Relaxed structures from a DFT study of interstitial H at the 1/2⟨110⟩ edge dislocation in Pd (Fm-3m)

They can include metastable forms and reference structures, such as a clean host or a free molecule. Learned potentials proposed many of the starting structures, and made any amorphous part.

The host alone in the dipole's cell (Pd744), relaxed in PBEsol:
744
Lattice="42.7653 0 0 0.0709 26.8455 2.3746 0 0 9.4982" pbc="T T T"
Pd 19.952 1.072 0.744
Pd 17.099 1.223 0.717
Pd 42.673 1.163 0.728
Pd 2.759 1.301 0.702
Pd 5.615 1.403 0.681
Pd 8.49 1.445 0.675
Pd 11.375 1.429 0.677
Pd 14.242 1.353 0.69
Pd 28.56 7.422 0.691
Pd 31.296 7.415 0.692
Pd 25.825 7.469 0.686
Pd 34.033 7.45 0.688
Pd 36.768 7.527 0.678
Pd 23.095 7.56 0.677
Pd 17.703 7.836 0.699
Pd 2.09 7.926 0.721
Pd 28.476 0.742 0.797
Pd 31.314 0.733 0.797
Pd 25.639 0.809 0.788
Pd 34.15 0.783 0.792
Pd 22.799 0.926 0.769
Pd 36.985 0.884 0.775
Pd 39.826 1.018 0.752
Pd 15.075 7.994 0.783
Pd 4.701 8.055 0.832
Pd 12.482 8.064 0.921
Pd 9.889 8.043 1.013
Pd 7.291 8.064 0.969
Pd 1.243 3.424 1.444
Pd 15.761 3.484 1.424
Pd 4.111 3.552 1.403
Pd 7.01 3.616 1.367
Pd 9.948 3.619 1.358
Pd 12.875 3.589 1.381
Pd 29.904 2.946 1.537
Pd 27.1 2.981 1.532
Pd 32.707 2.965 1.535
Pd 35.514 3.035 1.523
Pd 24.288 3.066 1.517
Pd 38.33 3.145 1.502
Pd 21.464 3.19 1.493
Pd 18.623 3.336 1.463
Pd 41.16 3.28 1.475
Pd 27.237 9.691 1.487
Pd 29.941 9.666 1.484
Pd 32.646 9.678 1.485
Pd 35.349 9.732 1.488
Pd 24.539 9.759 1.493
Pd 38.044 9.832 1.492
Pd 21.853 9.876 1.502
Pd 19.187 10.027 1.525
Pd 40.721 9.968 1.505
Pd 0.616 10.122 1.538
Pd 24.655 16.543 1.53
Pd 27.312 16.476 1.465
Pd 35.27 16.509 1.518
Pd 16.535 10.191 1.566
Pd 3.267 10.27 1.586
Pd 13.882 10.313 1.624
Pd 37.923 16.638 1.573
Pd 22.005 16.691 1.582
Pd 40.578 16.795 1.612
Pd 0.482 16.94 1.633
Pd 19.348 16.853 1.616
Pd 16.674 16.993 1.632
Pd 3.171 17.056 1.639
Pd 5.872 17.128 1.642
Pd 11.281 17.143 1.644
Pd 13.982 17.092 1.639
Pd 8.576 17.154 1.645
Pd 5.924 10.348 1.65
Pd 11.226 10.348 1.686
Pd 8.577 10.352 1.699
Pd 8.475 5.786 1.98
Pd 11.438 5.78 2
Pd 14.426 5.729 2.107
Pd 5.493 5.775 2.059
Pd 28.671 18.769 2.138
Pd 31.27 18.77 2.125
Pd 39.642 5.413 2.242
Pd 20.169 5.457 2.229
Pd 42.453 5.544 2.21
Pd 17.334 5.599 2.187
Pd 2.546 5.68 2.16
Pd 33.861 18.747 2.239
Pd 25.754 5.236 2.28
Pd 28.529 5.183 2.29
Pd 31.3 5.176 2.292
Pd 34.073 5.216 2.284
Pd 22.97 5.331 2.259
Pd 36.852 5.298 2.267
Pd 28.609 11.934 2.284
Pd 31.293 11.928 2.281
Pd 25.925 11.978 2.299
Pd 33.978 11.957 2.293
Pd 36.66 12.037 2.307
Pd 23.247 12.076 2.317
Pd 20.579 12.222 2.337
Pd 39.333 12.167 2.324
Pd 41.997 12.32 2.348
Pd 26.082 18.765 2.265
Pd 4.317 26.004 2.342
Pd 12.827 26.042 2.336
Pd 7.152 26.075 2.332
Pd 9.99 26.088 2.331
Pd 17.918 12.384 2.362
Pd 1.894 12.47 2.375
Pd 15.253 12.525 2.39
Pd 4.564 12.58 2.404
Pd 7.238 12.622 2.434
Pd 9.909 12.623 2.443
Pd 12.581 12.602 2.422
Pd 36.46 18.837 2.371
Pd 23.479 18.884 2.389
Pd 20.831 19.043 2.446
Pd 39.099 18.989 2.442
Pd 4.473 19.346 2.444
Pd 15.414 19.299 2.449
Pd 7.209 19.396 2.438
Pd 9.945 19.405 2.437
Pd 12.681 19.373 2.44
Pd 27.077 25.412 2.449
Pd 24.216 25.512 2.43
Pd 35.701 25.474 2.435
Pd 38.554 25.602 2.409
Pd 21.36 25.653 2.402
Pd 41.402 25.747 2.384
Pd 18.509 25.805 2.376
Pd 1.48 25.888 2.361
Pd 15.665 25.942 2.352
Pd 41.787 19.13 2.46
Pd 18.136 19.185 2.457
Pd 1.74 19.253 2.455
Pd 29.957 25.374 2.454
Pd 32.839 25.394 2.451
Pd 9.933 1.444 3.05
Pd 21.735 7.619 3.048
Pd 38.133 7.58 3.047
Pd 40.849 7.706 3.042
Pd 38.405 0.948 3.139
Pd 21.376 0.997 3.131
Pd 18.526 1.148 3.105
Pd 41.249 1.09 3.115
Pd 1.333 1.235 3.09
Pd 15.671 1.293 3.078
Pd 4.186 1.359 3.065
Pd 7.05 1.432 3.05
Pd 12.811 1.399 3.056
Pd 27.192 7.44 3.064
Pd 29.928 7.413 3.066
Pd 32.664 7.427 3.065
Pd 24.459 7.509 3.056
Pd 35.401 7.483 3.058
Pd 0.767 7.849 3.065
Pd 19.036 7.759 3.055
Pd 16.382 7.917 3.107
Pd 3.401 8 3.143
Pd 27.286 14.213 3.079
Pd 29.957 14.196 3.06
Pd 32.628 14.201 3.072
Pd 35.303 14.25 3.102
Pd 24.613 14.282 3.111
Pd 21.947 14.417 3.139
Pd 37.972 14.366 3.131
Pd 29.895 0.73 3.172
Pd 27.057 0.769 3.169
Pd 32.732 0.751 3.17
Pd 35.567 0.828 3.159
Pd 24.22 0.863 3.154
Pd 13.777 8.047 3.224
Pd 40.634 14.519 3.157
Pd 19.286 14.579 3.165
Pd 0.533 14.671 3.18
Pd 16.619 14.728 3.186
Pd 3.207 14.796 3.197
Pd 13.942 14.833 3.203
Pd 5.89 14.869 3.211
Pd 8.575 14.892 3.222
Pd 11.259 14.882 3.218
Pd 3.026 21.534 3.233
Pd 16.909 21.474 3.248
Pd 5.805 21.612 3.217
Pd 8.577 21.645 3.211
Pd 11.348 21.633 3.214
Pd 14.124 21.574 3.226
Pd 5.997 8.076 3.279
Pd 22.554 21.203 3.323
Pd 37.345 21.156 3.335
Pd 19.713 21.346 3.279
Pd 40.196 21.292 3.288
Pd 0.238 21.422 3.258
Pd 8.589 8.047 3.383
Pd 11.187 8.053 3.356
Pd 25.473 21.079 3.409
Pd 34.409 21.052 3.43
Pd 28.462 21.038 3.511
Pd 31.424 21.034 3.519
Pd 8.476 3.621 3.733
Pd 11.417 3.611 3.74
Pd 17.194 3.412 3.819
Pd 42.582 3.352 3.835
Pd 2.674 3.493 3.799
Pd 14.322 3.546 3.776
Pd 5.555 3.595 3.757
Pd 28.639 16.471 3.813
Pd 31.287 16.467 3.807
Pd 31.305 2.949 3.912
Pd 25.695 3.018 3.901
Pd 28.502 2.957 3.91
Pd 34.11 2.994 3.905
Pd 22.878 3.124 3.88
Pd 36.921 3.086 3.888
Pd 39.743 3.211 3.863
Pd 20.046 3.261 3.853
Pd 25.887 9.719 3.865
Pd 28.589 9.673 3.86
Pd 31.293 9.667 3.858
Pd 33.998 9.699 3.861
Pd 23.194 9.812 3.871
Pd 36.698 9.776 3.864
Pd 20.517 9.948 3.886
Pd 39.385 9.897 3.871
Pd 42.053 10.043 3.893
Pd 17.86 10.109 3.918
Pd 1.941 10.2 3.935
Pd 25.983 16.497 3.873
Pd 33.941 16.476 3.86
Pd 23.329 16.611 3.933
Pd 36.597 16.566 3.922
Pd 4.595 10.321 3.991
Pd 12.553 10.34 4.032
Pd 15.209 10.262 3.968
Pd 39.249 16.717 3.969
Pd 20.678 16.773 3.976
Pd 18.014 16.927 4.001
Pd 41.91 16.87 3.999
Pd 1.825 17.002 4.011
Pd 15.33 17.048 4.01
Pd 4.52 17.098 4.015
Pd 7.224 17.146 4.018
Pd 12.632 17.123 4.016
Pd 9.929 17.153 4.02
Pd 21.264 23.466 4.046
Pd 18.42 23.613 4.015
Pd 41.49 23.557 4.024
Pd 1.553 23.69 3.998
Pd 15.594 23.74 3.989
Pd 4.367 23.796 3.978
Pd 12.782 23.831 3.973
Pd 7.174 23.86 3.967
Pd 9.977 23.872 3.966
Pd 9.901 10.349 4.076
Pd 7.252 10.355 4.055
Pd 27.017 23.223 4.127
Pd 29.948 23.2 4.146
Pd 32.884 23.207 4.133
Pd 24.128 23.32 4.085
Pd 35.778 23.281 4.094
Pd 38.644 23.413 4.054
Pd 6.989 5.788 4.382
Pd 9.954 5.782 4.352
Pd 12.933 5.767 4.423
Pd 4.006 5.738 4.491
Pd 15.892 5.67 4.529
Pd 29.971 18.777 4.488
Pd 32.567 18.752 4.546
Pd 24.364 5.279 4.645
Pd 21.573 5.391 4.62
Pd 38.245 5.352 4.63
Pd 18.758 5.527 4.585
Pd 41.044 5.477 4.601
Pd 1.108 5.613 4.563
Pd 27.376 18.756 4.568
Pd 27.142 5.204 4.661
Pd 29.915 5.174 4.666
Pd 32.686 5.19 4.664
Pd 35.462 5.252 4.652
Pd 29.951 11.928 4.655
Pd 32.635 11.937 4.661
Pd 24.585 12.019 4.683
Pd 27.267 11.95 4.665
Pd 35.32 11.989 4.675
Pd 21.912 12.145 4.7
Pd 37.998 12.097 4.689
Pd 40.665 12.242 4.71
Pd 19.249 12.303 4.723
Pd 0.562 12.397 4.736
Pd 24.784 18.81 4.708
Pd 35.158 18.775 4.685
Pd 42.825 25.819 4.747
Pd 17.086 25.877 4.738
Pd 2.899 25.95 4.725
Pd 5.735 26.046 4.71
Pd 14.246 25.998 4.717
Pd 8.571 26.089 4.706
Pd 11.409 26.073 4.707
Pd 3.228 12.533 4.763
Pd 16.587 12.46 4.75
Pd 5.901 12.609 4.794
Pd 8.574 12.625 4.817
Pd 11.244 12.617 4.81
Pd 13.917 12.572 4.78
Pd 37.773 18.913 4.789
Pd 22.162 18.964 4.8
Pd 19.489 19.117 4.83
Pd 40.438 19.062 4.83
Pd 0.378 19.195 4.834
Pd 16.777 19.246 4.828
Pd 3.105 19.304 4.823
Pd 14.048 19.341 4.819
Pd 5.841 19.377 4.814
Pd 8.577 19.406 4.811
Pd 11.313 19.394 4.813
Pd 28.515 25.386 4.827
Pd 31.4 25.377 4.828
Pd 34.272 25.426 4.82
Pd 25.645 25.455 4.816
Pd 37.128 25.534 4.797
Pd 22.788 25.579 4.79
Pd 19.934 25.73 4.763
Pd 39.978 25.674 4.771
Pd 5.615 1.403 5.43
Pd 8.49 1.445 5.424
Pd 11.375 1.429 5.426
Pd 14.242 1.353 5.439
Pd 28.56 7.422 5.44
Pd 31.296 7.415 5.441
Pd 25.825 7.469 5.435
Pd 34.033 7.45 5.437
Pd 36.768 7.527 5.427
Pd 23.095 7.56 5.426
Pd 39.494 7.641 5.417
Pd 20.381 7.686 5.423
Pd 17.703 7.836 5.448
Pd 42.196 7.776 5.423
Pd 28.622 14.201 5.441
Pd 31.292 14.195 5.437
Pd 28.476 0.742 5.546
Pd 31.314 0.733 5.546
Pd 25.639 0.809 5.538
Pd 34.15 0.783 5.541
Pd 22.799 0.926 5.518
Pd 36.985 0.884 5.524
Pd 39.826 1.018 5.502
Pd 19.952 1.072 5.493
Pd 17.099 1.223 5.466
Pd 42.673 1.163 5.477
Pd 2.759 1.301 5.451
Pd 2.09 7.926 5.47
Pd 15.075 7.994 5.532
Pd 25.949 14.239 5.469
Pd 33.965 14.217 5.461
Pd 23.279 14.343 5.5
Pd 36.638 14.301 5.491
Pd 39.303 14.441 5.519
Pd 20.617 14.497 5.527
Pd 41.965 14.596 5.544
Pd 4.701 8.055 5.581
Pd 1.869 14.739 5.564
Pd 17.954 14.657 5.551
Pd 4.548 14.84 5.579
Pd 15.282 14.788 5.569
Pd 7.233 14.886 5.593
Pd 9.917 14.891 5.597
Pd 12.601 14.864 5.586
Pd 18.308 21.413 5.637
Pd 41.603 21.359 5.647
Pd 1.634 21.482 5.619
Pd 15.515 21.529 5.61
Pd 4.417 21.578 5.598
Pd 7.191 21.634 5.588
Pd 9.962 21.645 5.586
Pd 12.735 21.609 5.593
Pd 7.291 8.064 5.718
Pd 12.482 8.064 5.67
Pd 24.001 21.134 5.733
Pd 35.891 21.095 5.749
Pd 38.778 21.224 5.683
Pd 21.126 21.275 5.673
Pd 9.889 8.043 5.763
Pd 26.969 21.047 5.843
Pd 29.944 21.037 5.902
Pd 32.912 21.034 5.86
Pd 7.01 3.616 6.116
Pd 9.948 3.619 6.107
Pd 12.875 3.589 6.13
Pd 21.464 3.19 6.242
Pd 18.623 3.336 6.212
Pd 41.16 3.28 6.224
Pd 1.243 3.424 6.193
Pd 15.761 3.484 6.173
Pd 4.111 3.552 6.152
Pd 27.237 9.691 6.236
Pd 29.941 9.666 6.233
Pd 32.646 9.678 6.234
Pd 35.349 9.732 6.237
Pd 24.539 9.759 6.242
Pd 38.044 9.832 6.241
Pd 27.312 16.476 6.214
Pd 29.963 16.471 6.176
Pd 32.613 16.465 6.203
Pd 29.904 2.946 6.286
Pd 27.1 2.981 6.281
Pd 32.707 2.965 6.284
Pd 35.514 3.035 6.272
Pd 24.288 3.066 6.266
Pd 38.33 3.145 6.251
Pd 21.853 9.876 6.251
Pd 19.187 10.027 6.274
Pd 40.721 9.968 6.254
Pd 0.616 10.122 6.287
Pd 16.535 10.191 6.316
Pd 3.267 10.27 6.335
Pd 24.655 16.543 6.28
Pd 35.27 16.509 6.267
Pd 37.923 16.638 6.322
Pd 22.005 16.691 6.331
Pd 5.771 23.834 6.346
Pd 8.575 23.873 6.34
Pd 11.379 23.858 6.343
Pd 5.924 10.348 6.399
Pd 11.226 10.348 6.435
Pd 13.882 10.313 6.373
Pd 8.577 10.352 6.448
Pd 40.578 16.795 6.361
Pd 0.482 16.94 6.382
Pd 19.348 16.853 6.365
Pd 16.674 16.993 6.381
Pd 3.171 17.056 6.388
Pd 5.872 17.128 6.391
Pd 11.281 17.143 6.393
Pd 13.982 17.092 6.388
Pd 8.576 17.154 6.394
Pd 37.213 23.343 6.447
Pd 22.693 23.39 6.439
Pd 19.839 23.541 6.404
Pd 40.069 23.486 6.412
Pd 0.141 23.626 6.385
Pd 2.961 23.747 6.361
Pd 17.005 23.68 6.376
Pd 14.187 23.791 6.354
Pd 28.478 23.206 6.515
Pd 31.42 23.2 6.518
Pd 34.336 23.233 6.49
Pd 25.568 23.262 6.482
Pd 8.475 5.786 6.729
Pd 11.438 5.78 6.749
Pd 5.493 5.775 6.808
Pd 17.334 5.599 6.936
Pd 2.546 5.68 6.909
Pd 14.426 5.729 6.856
Pd 28.671 18.769 6.887
Pd 31.27 18.77 6.874
Pd 25.754 5.236 7.029
Pd 28.529 5.183 7.039
Pd 31.3 5.176 7.041
Pd 34.073 5.216 7.033
Pd 22.97 5.331 7.008
Pd 36.852 5.298 7.016
Pd 39.642 5.413 6.991
Pd 20.169 5.457 6.978
Pd 42.453 5.544 6.959
Pd 28.609 11.934 7.033
Pd 31.293 11.928 7.031
Pd 25.925 11.978 7.048
Pd 33.978 11.957 7.042
Pd 33.861 18.747 6.988
Pd 26.082 18.765 7.014
Pd 36.66 12.037 7.056
Pd 23.247 12.076 7.066
Pd 20.579 12.222 7.086
Pd 39.333 12.167 7.073
Pd 41.997 12.32 7.097
Pd 17.918 12.384 7.111
Pd 1.894 12.47 7.124
Pd 15.253 12.525 7.139
Pd 36.46 18.837 7.12
Pd 23.479 18.884 7.138
Pd 41.402 25.747 7.133
Pd 18.509 25.805 7.125
Pd 1.48 25.888 7.11
Pd 15.665 25.942 7.101
Pd 4.317 26.004 7.091
Pd 12.827 26.042 7.085
Pd 7.152 26.075 7.081
Pd 9.99 26.088 7.08
Pd 4.564 12.58 7.153
Pd 7.238 12.622 7.183
Pd 9.909 12.623 7.192
Pd 12.581 12.602 7.171
Pd 20.831 19.043 7.195
Pd 39.099 18.989 7.191
Pd 41.787 19.13 7.21
Pd 18.136 19.185 7.206
Pd 1.74 19.253 7.204
Pd 4.473 19.346 7.193
Pd 15.414 19.299 7.198
Pd 7.209 19.396 7.187
Pd 9.945 19.405 7.186
Pd 12.681 19.373 7.19
Pd 27.077 25.412 7.199
Pd 29.957 25.374 7.203
Pd 32.839 25.394 7.2
Pd 24.216 25.512 7.179
Pd 35.701 25.474 7.184
Pd 38.554 25.602 7.158
Pd 21.36 25.653 7.151
Pd 1.333 1.235 7.839
Pd 15.671 1.293 7.827
Pd 4.186 1.359 7.814
Pd 7.05 1.432 7.8
Pd 9.933 1.444 7.799
Pd 12.811 1.399 7.805
Pd 27.192 7.44 7.813
Pd 29.928 7.413 7.815
Pd 32.664 7.427 7.814
Pd 24.459 7.509 7.805
Pd 35.401 7.483 7.807
Pd 21.735 7.619 7.797
Pd 38.133 7.58 7.796
Pd 40.849 7.706 7.791
Pd 0.767 7.849 7.814
Pd 19.036 7.759 7.805
Pd 27.286 14.213 7.828
Pd 29.957 14.196 7.809
Pd 32.628 14.201 7.821
Pd 29.895 0.73 7.921
Pd 27.057 0.769 7.918
Pd 32.732 0.751 7.919
Pd 35.567 0.828 7.908
Pd 24.22 0.863 7.903
Pd 38.405 0.948 7.888
Pd 21.376 0.997 7.881
Pd 18.526 1.148 7.854
Pd 41.249 1.09 7.864
Pd 16.382 7.917 7.856
Pd 3.401 8 7.892
Pd 35.302 14.25 7.851
Pd 24.613 14.282 7.86
Pd 21.947 14.417 7.888
Pd 37.972 14.366 7.88
Pd 40.634 14.519 7.907
Pd 19.286 14.579 7.914
Pd 0.533 14.671 7.93
Pd 16.619 14.728 7.935
Pd 3.207 14.796 7.946
Pd 13.777 8.047 7.973
Pd 5.997 8.076 8.028
Pd 13.942 14.833 7.952
Pd 5.89 14.869 7.961
Pd 8.575 14.892 7.971
Pd 11.259 14.882 7.967
Pd 19.713 21.346 8.028
Pd 40.196 21.292 8.038
Pd 0.238 21.423 8.007
Pd 3.026 21.534 7.982
Pd 16.909 21.474 7.997
Pd 5.805 21.612 7.966
Pd 8.577 21.645 7.96
Pd 11.348 21.633 7.963
Pd 14.124 21.574 7.975
Pd 8.589 8.047 8.132
Pd 11.187 8.053 8.105
Pd 22.554 21.203 8.072
Pd 37.345 21.156 8.084
Pd 25.473 21.079 8.158
Pd 34.409 21.052 8.179
Pd 28.462 21.038 8.26
Pd 31.424 21.034 8.268
Pd 2.674 3.493 8.548
Pd 14.322 3.546 8.525
Pd 5.555 3.595 8.507
Pd 8.476 3.621 8.482
Pd 11.417 3.611 8.489
Pd 25.695 3.018 8.65
Pd 22.878 3.124 8.629
Pd 36.921 3.086 8.637
Pd 39.743 3.211 8.613
Pd 20.046 3.261 8.602
Pd 17.194 3.412 8.568
Pd 42.582 3.352 8.584
Pd 25.887 9.719 8.614
Pd 28.589 9.673 8.609
Pd 31.293 9.667 8.607
Pd 33.998 9.699 8.61
Pd 23.194 9.812 8.62
Pd 36.698 9.776 8.613
Pd 20.517 9.948 8.635
Pd 39.385 9.897 8.62
Pd 42.053 10.043 8.643
Pd 25.983 16.497 8.622
Pd 28.639 16.471 8.562
Pd 31.287 16.467 8.556
Pd 33.941 16.476 8.609
Pd 31.305 2.949 8.661
Pd 28.502 2.957 8.659
Pd 34.11 2.994 8.654
Pd 17.86 10.109 8.667
Pd 1.941 10.2 8.684
Pd 4.595 10.321 8.74
Pd 15.209 10.262 8.717
Pd 23.329 16.611 8.682
Pd 36.597 16.566 8.671
Pd 39.249 16.717 8.718
Pd 20.678 16.773 8.725
Pd 18.014 16.927 8.75
Pd 41.91 16.87 8.748
Pd 1.553 23.69 8.747
Pd 15.594 23.74 8.738
Pd 4.367 23.796 8.727
Pd 12.782 23.831 8.722
Pd 7.174 23.86 8.717
Pd 9.977 23.872 8.715
Pd 9.901 10.349 8.825
Pd 12.553 10.34 8.781
Pd 7.252 10.355 8.804
Pd 1.825 17.002 8.76
Pd 15.33 17.048 8.76
Pd 4.52 17.098 8.764
Pd 7.224 17.146 8.767
Pd 12.632 17.123 8.765
Pd 9.929 17.153 8.769
Pd 24.128 23.32 8.835
Pd 35.778 23.281 8.843
Pd 38.644 23.413 8.803
Pd 21.264 23.466 8.795
Pd 18.42 23.613 8.764
Pd 41.49 23.557 8.773
Pd 27.017 23.223 8.876
Pd 29.948 23.2 8.895
Pd 32.884 23.207 8.882
Pd 6.989 5.788 9.131
Pd 9.954 5.782 9.101
Pd 4.006 5.738 9.24
Pd 12.933 5.767 9.172
Pd 29.971 18.777 9.237
Pd 18.758 5.527 9.334
Pd 1.108 5.613 9.312
Pd 15.892 5.67 9.279
Pd 27.376 18.756 9.318
Pd 32.567 18.752 9.295
Pd 27.142 5.204 9.41
Pd 29.915 5.174 9.416
Pd 32.686 5.19 9.413
Pd 24.364 5.279 9.394
Pd 35.462 5.252 9.401
Pd 21.573 5.391 9.369
Pd 38.245 5.352 9.379
Pd 41.044 5.477 9.35
Pd 29.951 11.928 9.404
Pd 32.635 11.937 9.41
Pd 24.585 12.019 9.432
Pd 27.267 11.95 9.414
Pd 35.32 11.989 9.424
Pd 21.912 12.145 9.449
Pd 37.998 12.097 9.439
Pd 35.158 18.775 9.434
Pd 40.665 12.242 9.459
Pd 19.249 12.303 9.472
Pd 0.562 12.397 9.485
Pd 3.228 12.533 9.512
Pd 16.587 12.46 9.499
Pd 5.901 12.608 9.543
Pd 13.917 12.572 9.529
Pd 24.784 18.81 9.458
Pd 37.773 18.913 9.538
Pd 22.162 18.964 9.549
Pd 37.128 25.534 9.546
Pd 22.788 25.579 9.54
Pd 19.934 25.73 9.512
Pd 39.978 25.674 9.52
Pd 42.825 25.819 9.496
Pd 17.086 25.877 9.487
Pd 2.899 25.95 9.474
Pd 5.735 26.046 9.459
Pd 14.246 25.998 9.466
Pd 8.571 26.089 9.455
Pd 11.409 26.073 9.456
Pd 8.574 12.625 9.566
Pd 11.244 12.617 9.559
Pd 19.489 19.117 9.579
Pd 40.438 19.062 9.579
Pd 0.378 19.195 9.583
Pd 16.777 19.246 9.577
Pd 3.105 19.304 9.572
Pd 14.048 19.341 9.568
Pd 5.841 19.377 9.563
Pd 8.577 19.406 9.561
Pd 11.313 19.394 9.562
Pd 28.515 25.386 9.577
Pd 31.4 25.377 9.577
Pd 34.272 25.426 9.569
Pd 25.645 25.455 9.565
Pd 39.494 7.641 10.166
Pd 20.381 7.686 10.172
Pd 42.196 7.776 10.172
Pd 25.949 14.239 10.219
Pd 28.622 14.201 10.19
Pd 31.292 14.195 10.186
Pd 33.965 14.217 10.21
Pd 23.279 14.343 10.249
Pd 36.638 14.301 10.241
Pd 39.303 14.441 10.268
Pd 20.617 14.497 10.276
Pd 41.965 14.596 10.294
Pd 1.869 14.739 10.313
Pd 17.954 14.657 10.3
Pd 4.548 14.84 10.328
Pd 15.282 14.788 10.318
Pd 7.233 14.886 10.342
Pd 9.917 14.891 10.346
Pd 12.601 14.864 10.335
Pd 4.417 21.578 10.347
Pd 7.191 21.634 10.337
Pd 9.962 21.645 10.335
Pd 12.735 21.609 10.342
Pd 38.778 21.224 10.432
Pd 21.126 21.275 10.422
Pd 18.308 21.413 10.386
Pd 41.603 21.359 10.396
Pd 1.634 21.482 10.368
Pd 15.515 21.529 10.359
Pd 24.001 21.134 10.482
Pd 35.891 21.095 10.498
Pd 26.969 21.047 10.592
Pd 32.912 21.034 10.609
Pd 29.944 21.037 10.651
Pd 29.963 16.471 10.925
Pd 32.613 16.465 10.952
Pd 0.141 23.626 11.134
Pd 2.961 23.747 11.111
Pd 17.005 23.68 11.125
Pd 5.771 23.834 11.095
Pd 14.187 23.791 11.103
Pd 8.575 23.873 11.09
Pd 11.379 23.858 11.092
Pd 34.336 23.233 11.239
Pd 25.568 23.262 11.231
Pd 37.213 23.343 11.197
Pd 22.693 23.39 11.188
Pd 19.839 23.541 11.153
Pd 40.069 23.486 11.162
Pd 28.478 23.206 11.264
Pd 31.42 23.2 11.267
